Relaxed structures: P4/nmm TmOI(001) on Fm-3m KF(100)

1 cell of TmOI(001) on 1 of KF(100), with [010] along [011]; the film is strained by −3.2% and −3.2% in the plane and +3.3% along its normal. The learned potential PET-MAD placed the film on the substrate, for up to three pairs of terminations. DFT then relaxed up to 6 Å on each side of the interface, with the rest of the substrate held and the rest of the film rigid, and the same atoms of each slab alone.

The interface (7 F, 4 I, 7 K, 4 O and 4 Tm atoms), relaxed in r2SCAN+rVV10:
26
Lattice="3.7311 0 0 0 3.7311 0 0 0 48" pbc="T T F"
K 0 0 6.518
F 1.865 1.864 6.54
F 0.004 0.005 9.152
K 1.875 1.873 9.164
K 0 0 11.808
F 1.866 1.866 11.808
F 0 0 14.446
K 1.866 1.866 14.446
K 0 0 17.085
F 1.866 1.866 17.085
K 1.861 1.865 19.736
F 3.727 3.731 19.747
K 3.722 0.007 22.38
F 1.854 1.872 22.361
I 3.518 1.871 25.759
Tm 1.649 0.006 27.681
O 3.515 0.006 28.788
O 1.649 1.871 28.789
Tm 3.515 1.871 29.895
I 1.649 0.005 31.807
I 3.513 1.871 35.163
Tm 1.647 0.005 37.092
O 3.512 0.005 38.248
O 1.645 1.871 38.249
Tm 3.509 1.871 39.41
I 1.646 0.006 41.357

The strained slab of P4/nmm TmOI(001) alone (4 I, 4 O and 4 Tm atoms), relaxed in r2SCAN+rVV10:
12
Lattice="3.7311 0 0 0 3.7311 0 0 0 28.8" pbc="T T F"
I 3.514 1.869 6.679
Tm 1.649 0.004 8.597
O 3.514 0.004 9.704
O 1.649 1.87 9.704
Tm 3.514 1.87 10.812
I 1.649 0.004 12.732
I 3.514 1.87 16.088
Tm 1.648 0.004 18.017
O 3.512 0.004 19.173
O 1.646 1.869 19.174
Tm 3.509 1.87 20.335
I 1.646 0.005 22.282
